Relaxed crystal structures

P (P-1), relaxed in HSE06+D3:
{"group": "P-1", "cell": {"a": 5.274, "b": 10.342, "c": 10.47, "alpha": 95.17, "beta": 98.5, "gamma": 100.33}, "sites": [["P", "2i", 0.0119, 0.1511, 0.3013], ["P", "2i", 0.089, 0.3654, 0.6339], ["P", "2i", 0.0906, -0.0086, 0.1703], ["P", "2i", 0.1815, 0.0531, 0.6939], ["P", "2i", 0.1996, 0.5077, 0.3693], ["P", "2i", 0.2253, 0.6176, 0.9428], ["P", "2i", 0.2383, 0.0109, 0.3783], ["P", "2i", 0.2417, 0.6801, 0.2633], ["P", "2i", 0.3052, 0.7064, 0.4757], ["P", "2i", 0.3548, 0.3197, 0.9856], ["P", "2i", 0.4122, 0.8252, 0.9539], ["P", "2i", 0.4917, 0.6781, 0.8086]]}

Ca3AsP2 (P-62m), relaxed in HSE06+D3:
{"group": "P-62m", "cell": {"a": 7.592, "c": 5.664}, "sites": [["Ca", "3f", 0.3185, 0, 0], ["Ca", "3g", 0.6402, 0, 0.5], ["As", "2e", 0, 0, 0.2849], ["P", "4h", "1/3", "2/3", 0.2028]]}

GaAl2P3 (Cc), relaxed in HSE06+D3:
{"group": "Cc", "cell": {"a": 6.631, "b": 11.485, "c": 6.629, "beta": 109.42}, "sites": [["Ga", "4a", 0, 0.0831, 0], ["Al", "4a", 0.0003, 0.25, 0.5002], ["Al", "4a", 0.5, 0.0834, 0.5], ["P", "4a", 0.3749, 0.4165, 0.1249], ["P", "4a", 0.3751, 0.2501, 0.6253], ["P", "4a", 0.3752, 0.0833, 0.125]]}

MgHgSn2P4 (I-4), relaxed in HSE06+D3:
{"group": "I-4", "cell": {"a": 5.826, "c": 11.367}, "sites": [["Mg", "2a", 0, 0, 0], ["Hg", "2c", 0, 0.5, 0.25], ["Sn", "2b", 0, 0, 0.5], ["Sn", "2d", 0, 0.5, 0.75], ["P", "8g", 0.2457, 0.253, 0.6236]]}

Ba2GeP2 (P21/c), relaxed in HSE06+D3:
{"group": "P2_1/c", "cell": {"a": 8.418, "b": 9.371, "c": 7.373, "beta": 105.74}, "sites": [["Ba", "4e", 0.0068, 0.1438, 0.2612], ["Ba", "4e", 0.4803, 0.6619, 0.0987], ["Ge", "4e", 0.3562, 0.0296, 0.9733], ["P", "4e", 0.2352, 0.5994, 0.6606], ["P", "4e", 0.245, 0.0987, 0.6702]]}

Mg2Sn2AsP3 (C2), relaxed in HSE06+D3:
{"group": "C2", "cell": {"a": 12.825, "b": 5.844, "c": 5.886, "beta": 117.12}, "sites": [["Mg", "4c", 0.1294, 0, 0.8704], ["Sn", "4c", 0.1257, 0.4896, 0.3787], ["As", "2a", 0, 0.7496, 0], ["P", "2b", 0, 0.2451, 0.5], ["P", "4c", 0.2495, 0.2414, 0.255]]}
